Relaxed structures: P4/nmm HfSiS(001) on P-4m2 AlInP2(100) [zincblende (110)]

11 cells of HfSiS(001) on 6 of AlInP2(100), with [210] along [010]; the film is strained by +3.0% and −2.5% in the plane and +0.0% along its normal. The learned potential PET-MAD placed the film on the substrate, for up to three pairs of terminations. DFT then relaxed up to 6 Å on each side of the interface, with the rest of the substrate held and the rest of the film rigid, and the same atoms of each slab alone.

The interface (30 Al, 44 Hf, 30 In, 60 P, 44 S and 44 Si atoms), relaxed in r2SCAN+rVV10:
252
Lattice="-7.9992 0 0 -3.9996 -17.0639 0 0 0 50.4" pbc="T T F"
P -8.002 -15.617 7.5
P -4.002 -15.617 7.5
P -8.002 -9.929 7.5
P -4.002 -9.929 7.5
P -8.002 -4.241 7.5
P -4.002 -4.241 7.5
Al -10.001 -14.59 8.174
Al -6.002 -14.59 8.174
Al -10.001 -8.902 8.174
Al -6.002 -8.902 8.174
Al -6.002 -3.214 8.174
Al -2.002 -3.214 8.174
In -7.998 -17.043 9.625
In -3.998 -17.043 9.625
In -7.998 -11.355 9.625
In -3.998 -11.355 9.625
In -7.998 -5.667 9.625
In -3.998 -5.667 9.625
P -9.999 -12.901 9.792
P -5.999 -12.901 9.792
P -5.999 -7.213 9.792
P -2 -7.213 9.792
P -5.999 -1.525 9.792
P -1.999 -1.525 9.792
P -7.998 -15.538 11.712
P -3.999 -15.538 11.712
P -7.998 -9.85 11.712
P -3.999 -9.85 11.712
P -7.998 -4.162 11.712
P -3.999 -4.162 11.712
Al -9.998 -14.235 11.769
Al -5.998 -14.235 11.769
Al -9.998 -8.547 11.769
Al -5.998 -8.547 11.769
Al -5.998 -2.859 11.769
Al -1.998 -2.859 11.769
P -9.999 -12.925 13.741
P -5.999 -12.925 13.741
In -7.999 -11.376 13.741
In -4 -11.376 13.741
P -5.999 -7.238 13.741
P -2 -7.238 13.741
In -7.999 -5.688 13.741
In -4 -5.688 13.741
P -5.999 -1.55 13.741
P -2 -1.55 13.741
In -4 0 13.741
In 0 0 13.741
P -7.999 -15.514 15.741
P -4 -15.514 15.741
Al -9.999 -14.22 15.741
Al -5.999 -14.22 15.741
P -7.999 -9.826 15.741
P -4 -9.826 15.741
Al -5.999 -8.532 15.741
Al -2 -8.532 15.741
P -7.999 -4.138 15.741
P -4 -4.138 15.741
Al -5.999 -2.844 15.741
Al -2 -2.844 15.741
P -9.999 -12.925 17.741
P -5.999 -12.925 17.741
In -7.999 -11.376 17.741
In -4 -11.376 17.741
P -5.999 -7.238 17.741
P -2 -7.238 17.741
In -7.999 -5.688 17.741
In -4 -5.688 17.741
P -5.999 -1.55 17.741
P -2 -1.55 17.741
In -4 0 17.741
In 0 0 17.741
P -7.999 -15.514 19.74
P -4 -15.514 19.74
Al -9.999 -14.22 19.74
Al -5.999 -14.22 19.74
P -7.999 -9.826 19.74
P -4 -9.826 19.74
Al -5.999 -8.532 19.74
Al -2 -8.532 19.74
P -7.999 -4.138 19.74
P -4 -4.138 19.74
Al -5.999 -2.844 19.74
Al -2 -2.844 19.74
P -10.002 -12.931 21.735
P -6.006 -12.916 21.72
In -8.009 -11.365 21.739
In -4 -11.372 21.731
P -2.004 -7.246 21.744
In -7.99 -5.698 21.735
P -6.004 -1.558 21.722
P -2 -1.573 21.738
In -4.002 -0.016 21.72
In -0.011 -0.01 21.735
P -5.995 -7.261 21.761
In -3.999 -5.683 21.753
P -8.029 -15.508 23.727
P -4.051 -15.51 23.746
Al -10.053 -14.233 23.745
Al -6.055 -14.2 23.731
P -8.045 -9.811 23.776
P -4.021 -9.829 23.774
Al -6.018 -8.532 23.807
Al -2.037 -8.493 23.793
P -7.926 -4.142 23.765
P -3.949 -4.129 23.786
Al -5.937 -2.808 23.756
Al -1.921 -2.841 23.771
In -8.139 -11.753 25.345
In -4.107 -11.777 25.335
In -3.861 -0.34 25.34
In -7.994 -6.048 25.387
In -4.035 -5.999 25.462
In -7.894 -0.275 25.452
P -10.119 -13.163 25.836
P -6.133 -13.113 25.808
P -5.884 -1.667 25.799
P -1.872 -1.719 25.832
P -6.001 -7.437 25.9
P -2.015 -7.378 25.871
S -11.665 -16.456 28.674
S -8.346 -14.898 28.733
S -6.561 -10.256 28.728
S -4.701 -5.541 28.71
S -1.456 -4.046 28.742
S -5.045 -13.331 28.827
S -9.796 -11.738 28.803
S -3.299 -8.716 28.772
S -8.01 -7.112 28.795
S -6.213 -2.505 28.846
S -2.967 -0.902 28.806
Hf -10.714 -14.1 29.73
Hf -5.641 -7.912 29.709
Hf -2.366 -6.36 29.741
Hf -0.563 -1.715 29.744
Hf -6.011 -15.659 29.754
Hf -7.447 -12.562 29.752
Hf -4.184 -11.007 29.771
Hf -8.912 -9.449 29.758
Hf -7.105 -4.802 29.767
Hf -3.826 -3.245 29.757
Hf -5.287 -0.152 29.756
Si -7.645 -16.436 31.865
Si -10.008 -15.66 31.878
Si -4.363 -14.889 31.856
Si -6.73 -14.112 31.89
Si -9.089 -13.336 31.859
Si -3.451 -12.562 31.89
Si -5.82 -11.783 31.869
Si -8.182 -11.007 31.888
Si -2.55 -10.23 31.872
Si -4.92 -9.452 31.882
Si -7.276 -8.679 31.857
Si -9.643 -7.904 31.89
Si -4.008 -7.131 31.85
Si -6.363 -6.36 31.879
Si -8.733 -5.582 31.866
Si -3.096 -4.807 31.882
Si -5.459 -4.032 31.868
Si -7.83 -3.254 31.892
Si -2.192 -2.478 31.864
Si -4.556 -1.7 31.893
Si -6.923 -0.923 31.86
Si -1.279 -0.148 31.882
Hf -11.641 -16.438 34.028
Hf -8.369 -14.887 34.028
Hf -5.096 -13.335 34.028
Hf -9.823 -11.784 34.028
Hf -6.551 -10.233 34.028
Hf -3.278 -8.682 34.028
Hf -8.005 -7.13 34.028
Hf -4.733 -5.579 34.028
Hf -1.46 -4.028 34.028
Hf -6.187 -2.477 34.028
Hf -2.915 -0.925 34.028
S -6.005 -15.662 34.913
S -10.732 -14.111 34.913
S -7.459 -12.56 34.913
S -4.187 -11.009 34.913
S -8.914 -9.457 34.913
S -5.641 -7.906 34.913
S -2.369 -6.355 34.913
S -7.096 -4.804 34.913
S -3.823 -3.252 34.913
S -0.551 -1.701 34.913
S -5.278 -0.15 34.913
S -11.641 -16.439 36.847
S -8.368 -14.888 36.847
S -5.096 -13.337 36.847
S -9.823 -11.786 36.847
S -6.55 -10.234 36.847
S -3.278 -8.683 36.847
S -8.005 -7.132 36.847
S -4.732 -5.581 36.847
S -1.46 -4.029 36.847
S -6.187 -2.478 36.847
S -2.914 -0.927 36.847
Hf -6.005 -15.665 37.733
Hf -10.732 -14.113 37.733
Hf -7.46 -12.562 37.733
Hf -4.187 -11.011 37.733
Hf -8.914 -9.46 37.733
Hf -5.642 -7.908 37.733
Hf -2.369 -6.357 37.733
Hf -7.096 -4.806 37.733
Hf -3.824 -3.254 37.733
Hf -0.551 -1.703 37.733
Hf -5.278 -0.152 37.733
Si -7.644 -16.438 39.852
Si -10.009 -15.665 39.872
Si -4.372 -14.887 39.852
Si -6.737 -14.114 39.872
Si -9.098 -13.335 39.852
Si -3.464 -12.562 39.872
Si -5.826 -11.784 39.852
Si -8.191 -11.011 39.872
Si -2.554 -10.233 39.852
Si -4.919 -9.46 39.872
Si -7.28 -8.681 39.852
Si -9.646 -7.909 39.872
Si -4.008 -7.13 39.852
Si -6.373 -6.357 39.872
Si -8.735 -5.579 39.852
Si -3.101 -4.806 39.872
Si -5.462 -4.028 39.852
Si -7.828 -3.255 39.872
Si -2.19 -2.477 39.852
Si -4.555 -1.704 39.872
Si -6.917 -0.925 39.852
Si -1.283 -0.152 39.872
Hf -11.643 -16.439 41.983
Hf -8.371 -14.888 41.983
Hf -5.098 -13.337 41.983
Hf -9.825 -11.785 41.983
Hf -6.553 -10.234 41.983
Hf -3.28 -8.683 41.983
Hf -8.007 -7.132 41.983
Hf -4.735 -5.58 41.983
Hf -1.462 -4.029 41.983
Hf -6.189 -2.478 41.983
Hf -2.917 -0.927 41.983
S -6.007 -15.664 42.957
S -10.734 -14.113 42.957
S -7.462 -12.562 42.957
S -4.189 -11.01 42.957
S -8.916 -9.459 42.957
S -5.644 -7.908 42.957
S -2.371 -6.357 42.957
S -7.098 -4.805 42.957
S -3.826 -3.254 42.957
S -0.553 -1.703 42.957
S -5.28 -0.152 42.957

The strained slab of P4/nmm HfSiS(001) alone (44 Hf, 44 S and 44 Si atoms), relaxed in r2SCAN+rVV10:
132
Lattice="-7.9992 0 0 -3.9996 -17.0639 0 0 0 28" pbc="T T F"
S -11.639 -16.441 6.874
S -8.366 -14.89 6.874
S -5.094 -13.338 6.874
S -9.821 -11.787 6.874
S -6.548 -10.236 6.874
S -3.276 -8.685 6.874
S -8.003 -7.133 6.874
S -4.73 -5.582 6.874
S -1.458 -4.031 6.874
S -6.185 -2.479 6.874
S -2.912 -0.928 6.874
Hf -6.003 -15.665 7.869
Hf -10.73 -14.114 7.869
Hf -7.457 -12.563 7.869
Hf -4.185 -11.011 7.869
Hf -8.912 -9.46 7.869
Hf -5.639 -7.909 7.869
Hf -2.367 -6.358 7.869
Hf -7.094 -4.806 7.869
Hf -3.821 -3.255 7.869
Hf -0.549 -1.704 7.869
Hf -5.276 -0.152 7.869
Si -7.639 -16.441 9.983
Si -10.003 -15.665 10.006
Si -4.367 -14.89 9.983
Si -6.73 -14.114 10.006
Si -9.094 -13.339 9.983
Si -3.458 -12.563 10.006
Si -5.821 -11.787 9.983
Si -8.185 -11.011 10.006
Si -2.549 -10.236 9.983
Si -4.912 -9.46 10.006
Si -7.276 -8.685 9.983
Si -9.639 -7.909 10.006
Si -4.003 -7.133 9.983
Si -6.367 -6.358 10.006
Si -8.73 -5.582 9.983
Si -3.094 -4.806 10.006
Si -5.457 -4.031 9.983
Si -7.821 -3.255 10.006
Si -2.185 -2.48 9.983
Si -4.549 -1.704 10.006
Si -6.912 -0.928 9.983
Si -1.276 -0.153 10.006
Hf -11.639 -16.441 12.145
Hf -8.366 -14.89 12.145
Hf -5.094 -13.339 12.145
Hf -9.82 -11.787 12.145
Hf -6.548 -10.236 12.145
Hf -3.276 -8.685 12.145
Hf -8.002 -7.134 12.145
Hf -4.73 -5.582 12.145
Hf -1.458 -4.031 12.145
Hf -6.185 -2.48 12.145
Hf -2.912 -0.929 12.145
S -6.002 -15.666 13.031
S -10.729 -14.115 13.031
S -7.457 -12.563 13.031
S -4.184 -11.012 13.031
S -8.911 -9.461 13.031
S -5.639 -7.91 13.031
S -2.366 -6.358 13.031
S -7.093 -4.807 13.031
S -3.821 -3.256 13.031
S -0.548 -1.705 13.031
S -5.275 -0.153 13.031
S -11.638 -16.443 14.964
S -8.366 -14.892 14.964
S -5.093 -13.34 14.964
S -9.82 -11.789 14.964
S -6.548 -10.238 14.964
S -3.275 -8.687 14.964
S -8.002 -7.135 14.964
S -4.729 -5.584 14.964
S -1.457 -4.033 14.964
S -6.184 -2.482 14.964
S -2.911 -0.93 14.964
Hf -6.003 -15.668 15.85
Hf -10.729 -14.117 15.85
Hf -7.457 -12.566 15.85
Hf -4.184 -11.014 15.85
Hf -8.911 -9.463 15.85
Hf -5.639 -7.912 15.85
Hf -2.366 -6.361 15.85
Hf -7.093 -4.809 15.85
Hf -3.821 -3.258 15.85
Hf -0.548 -1.707 15.85
Hf -5.275 -0.155 15.85
Si -7.641 -16.441 17.969
Si -10.006 -15.668 17.989
Si -4.369 -14.89 17.969
Si -6.734 -14.117 17.989
Si -9.096 -13.339 17.969
Si -3.462 -12.566 17.989
Si -5.823 -11.787 17.969
Si -8.188 -11.014 17.989
Si -2.551 -10.236 17.969
Si -4.916 -9.463 17.989
Si -7.278 -8.685 17.969
Si -9.643 -7.912 17.989
Si -4.005 -7.134 17.969
Si -6.37 -6.361 17.989
Si -8.732 -5.582 17.969
Si -3.098 -4.809 17.989
Si -5.46 -4.031 17.969
Si -7.825 -3.258 17.989
Si -2.187 -2.48 17.969
Si -4.553 -1.707 17.989
Si -6.914 -0.929 17.969
Si -1.28 -0.156 17.989
Hf -11.641 -16.443 20.1
Hf -8.368 -14.891 20.1
Hf -5.096 -13.34 20.1
Hf -9.823 -11.789 20.1
Hf -6.55 -10.238 20.1
Hf -3.278 -8.686 20.1
Hf -8.005 -7.135 20.1
Hf -4.732 -5.584 20.1
Hf -1.46 -4.032 20.1
Hf -6.187 -2.481 20.1
Hf -2.914 -0.93 20.1
S -6.005 -15.668 21.074
S -10.732 -14.116 21.074
S -7.459 -12.565 21.074
S -4.187 -11.014 21.074
S -8.914 -9.463 21.074
S -5.641 -7.911 21.074
S -2.369 -6.36 21.074
S -7.096 -4.809 21.074
S -3.823 -3.258 21.074
S -0.551 -1.706 21.074
S -5.277 -0.155 21.074

The interface (30 Al, 44 Hf, 30 In, 60 P, 44 S and 44 Si atoms), relaxed in r2SCAN+rVV10:
252
Lattice="-7.9992 0 0 -3.9996 -17.0639 0 0 0 48" pbc="T T F"
P -10.004 -13.126 6.836
P -6.004 -13.126 6.836
P -6.004 -7.439 6.836
P -2.005 -7.439 6.836
P -6.004 -1.75 6.836
P -2.005 -1.75 6.836
In -8.005 -11.798 7.418
In -4.005 -11.798 7.418
In -8.005 -6.11 7.418
In -4.005 -6.11 7.418
In -8.005 -0.422 7.418
In -4.005 -0.422 7.418
Al -9.998 -14.244 8.925
Al -5.999 -14.244 8.925
Al -9.998 -8.556 8.925
Al -5.999 -8.556 8.925
Al -5.999 -2.868 8.925
Al -1.999 -2.868 8.925
P -8 -15.536 8.974
P -4 -15.536 8.974
P -7.999 -9.848 8.974
P -4 -9.848 8.974
P -8 -4.16 8.974
P -4 -4.16 8.974
P -9.998 -12.959 10.967
P -5.998 -12.959 10.967
In -7.997 -11.393 11.014
In -3.997 -11.393 11.014
P -5.998 -7.271 10.967
P -1.998 -7.271 10.967
In -7.997 -5.705 11.014
In -3.997 -5.705 11.014
P -5.998 -1.583 10.967
P -1.998 -1.583 10.967
In -7.997 -0.018 11.014
In -3.997 -0.018 11.014
P -7.999 -15.514 12.982
P -4 -15.514 12.982
Al -9.999 -14.22 12.982
Al -5.999 -14.22 12.982
P -7.999 -9.826 12.982
P -4 -9.826 12.982
Al -5.999 -8.532 12.982
Al -2 -8.532 12.982
P -7.999 -4.138 12.982
P -4 -4.138 12.982
Al -5.999 -2.844 12.982
Al -2 -2.844 12.982
P -9.999 -12.925 14.982
P -5.999 -12.925 14.982
In -7.999 -11.376 14.982
In -4 -11.376 14.982
P -5.999 -7.238 14.982
P -2 -7.238 14.982
In -7.999 -5.688 14.982
In -4 -5.688 14.982
P -5.999 -1.55 14.982
P -2 -1.55 14.982
In -4 0 14.982
In 0 0 14.982
P -7.999 -15.514 16.982
P -4 -15.514 16.982
Al -9.999 -14.22 16.982
Al -5.999 -14.22 16.982
P -7.999 -9.826 16.982
P -4 -9.826 16.982
Al -5.999 -8.532 16.982
Al -2 -8.532 16.982
P -7.999 -4.138 16.982
P -4 -4.138 16.982
Al -5.999 -2.844 16.982
Al -2 -2.844 16.982
P -9.999 -12.925 18.982
P -5.999 -12.925 18.982
In -7.999 -11.376 18.982
In -4 -11.376 18.982
P -5.999 -7.238 18.982
P -2 -7.238 18.982
In -7.999 -5.688 18.982
In -4 -5.688 18.982
P -5.999 -1.55 18.982
P -2 -1.55 18.982
In -4 0 18.982
In 0 0 18.982
Al -6.035 -8.543 20.934
P -3.975 -15.589 21.043
P -8.005 -15.501 20.991
Al -5.944 -14.264 20.964
Al -9.995 -14.217 20.972
P -7.981 -9.874 20.992
P -4.004 -9.774 20.959
Al -9.959 -8.561 20.96
P -8.044 -4.119 20.999
P -3.993 -4.139 20.973
Al -6.017 -2.85 20.996
Al -2.047 -2.797 21
P -6.04 -7.107 22.792
P -9.885 -12.766 22.884
In -3.904 -11.312 22.939
In -3.951 -5.76 22.908
P -5.772 -12.974 22.967
In -7.733 -11.437 22.988
P -1.969 -7.363 23.013
In -8.133 -5.635 23.042
P -6.081 -1.623 23.04
P -2.271 -1.473 22.989
In -8.212 -16.939 23.09
In -0.102 -0.141 23.065
Al -10.026 -14.199 24.705
Al -5.649 -8.334 24.706
Al -2.723 -3.043 24.704
Al -5.791 -14.501 24.795
Al -6.472 -3.245 24.773
P -7.976 -15.222 24.931
P -7.322 -9.882 24.928
P -3.629 -9.652 24.927
Al -9.373 -8.766 24.859
P -8.656 -4.049 24.947
P -3.777 -15.677 25.027
P -4.507 -4.538 25.006
S -5.583 -7.431 26.918
S -10.534 -13.493 26.973
S -4.018 -10.483 27.004
S -3.46 -2.571 27.027
S -0.36 -1.212 27.048
S -7.335 -12.142 27.068
S -2.166 -5.937 27.058
S -9.131 -16.82 27.151
S -5.841 -15.079 27.196
S -8.932 -8.86 27.189
S -6.771 -4.216 27.181
Hf -4.459 -5.014 27.945
Hf -11.455 -15.946 27.955
Hf -8.217 -14.421 28.022
Hf -6.486 -9.763 27.97
Hf -1.204 -3.525 27.999
Hf -4.982 -12.817 28.07
Hf -9.64 -11.271 28.087
Hf -3.175 -8.123 28.099
Hf -7.871 -6.587 28.077
Hf -6.011 -1.932 28.101
Hf -2.696 -0.376 28.091
Si -9.842 -15.144 30.131
Si -3.303 -12.039 30.134
Si -8.032 -10.484 30.145
Si -4.78 -8.938 30.127
Si -7.117 -8.16 30.148
Si -6.187 -5.823 30.119
Si -2.897 -4.269 30.122
Si -5.09 -16.684 30.151
Si -7.472 -15.914 30.191
Si -4.187 -14.367 30.155
Si -6.572 -13.594 30.155
Si -8.933 -12.834 30.172
Si -5.666 -11.255 30.154
Si -2.406 -9.706 30.181
Si -9.486 -7.374 30.164
Si -3.852 -6.582 30.171
Si -8.551 -5.043 30.182
Si -5.248 -3.507 30.167
Si -7.632 -2.724 30.16
Si -1.988 -1.956 30.172
Si -4.356 -1.179 30.162
Si -6.745 -0.398 30.186
Hf -9.105 -16.688 32.306
Hf -5.833 -15.137 32.306
Hf -10.56 -13.586 32.306
Hf -7.287 -12.034 32.306
Hf -4.015 -10.483 32.306
Hf -8.742 -8.932 32.306
Hf -5.469 -7.381 32.306
Hf -2.197 -5.829 32.306
Hf -6.924 -4.278 32.306
Hf -3.651 -2.727 32.306
Hf -0.379 -1.176 32.306
S -11.469 -15.913 33.192
S -8.196 -14.362 33.192
S -4.924 -12.81 33.192
S -9.65 -11.259 33.192
S -6.378 -9.708 33.192
S -3.106 -8.156 33.192
S -7.832 -6.605 33.192
S -4.56 -5.054 33.192
S -1.288 -3.503 33.192
S -6.014 -1.951 33.192
S -2.742 -0.4 33.192
S -9.105 -16.69 35.126
S -5.833 -15.139 35.126
S -10.559 -13.587 35.126
S -7.287 -12.036 35.126
S -4.014 -10.485 35.126
S -8.741 -8.934 35.126
S -5.469 -7.382 35.126
S -2.196 -5.831 35.126
S -6.923 -4.28 35.126
S -3.651 -2.728 35.126
S -0.379 -1.177 35.126
Hf -11.469 -15.915 36.012
Hf -8.196 -14.364 36.012
Hf -4.924 -12.812 36.012
Hf -9.651 -11.261 36.012
Hf -6.378 -9.71 36.012
Hf -3.106 -8.159 36.012
Hf -7.833 -6.607 36.012
Hf -4.56 -5.056 36.012
Hf -1.288 -3.505 36.012
Hf -6.015 -1.954 36.012
Hf -2.742 -0.402 36.012
Si -5.108 -16.688 38.131
Si -9.835 -15.137 38.131
Si -6.563 -13.586 38.131
Si -3.29 -12.034 38.131
Si -8.017 -10.483 38.131
Si -4.745 -8.932 38.131
Si -9.471 -7.381 38.131
Si -6.199 -5.829 38.131
Si -2.927 -4.278 38.131
Si -7.653 -2.727 38.131
Si -4.381 -1.175 38.131
Si -7.473 -15.915 38.151
Si -4.201 -14.364 38.151
Si -8.928 -12.813 38.151
Si -5.655 -11.261 38.151
Si -2.383 -9.71 38.151
Si -7.11 -8.159 38.151
Si -3.837 -6.608 38.151
Si -8.564 -5.056 38.151
Si -5.292 -3.505 38.151
Si -2.019 -1.954 38.151
Si -6.746 -0.403 38.151
Hf -9.108 -16.689 40.262
Hf -5.835 -15.138 40.262
Hf -10.562 -13.587 40.262
Hf -7.29 -12.036 40.262
Hf -4.017 -10.485 40.262
Hf -8.744 -8.933 40.262
Hf -5.472 -7.382 40.262
Hf -2.199 -5.831 40.262
Hf -6.926 -4.279 40.262
Hf -3.654 -2.728 40.262
Hf -0.381 -1.177 40.262
S -11.471 -15.915 41.235
S -8.198 -14.363 41.235
S -4.926 -12.812 41.235
S -9.653 -11.261 41.235
S -6.38 -9.71 41.235
S -3.108 -8.158 41.235
S -7.835 -6.607 41.235
S -4.562 -5.056 41.235
S -1.29 -3.504 41.235
S -6.017 -1.953 41.235
S -2.744 -0.402 41.235
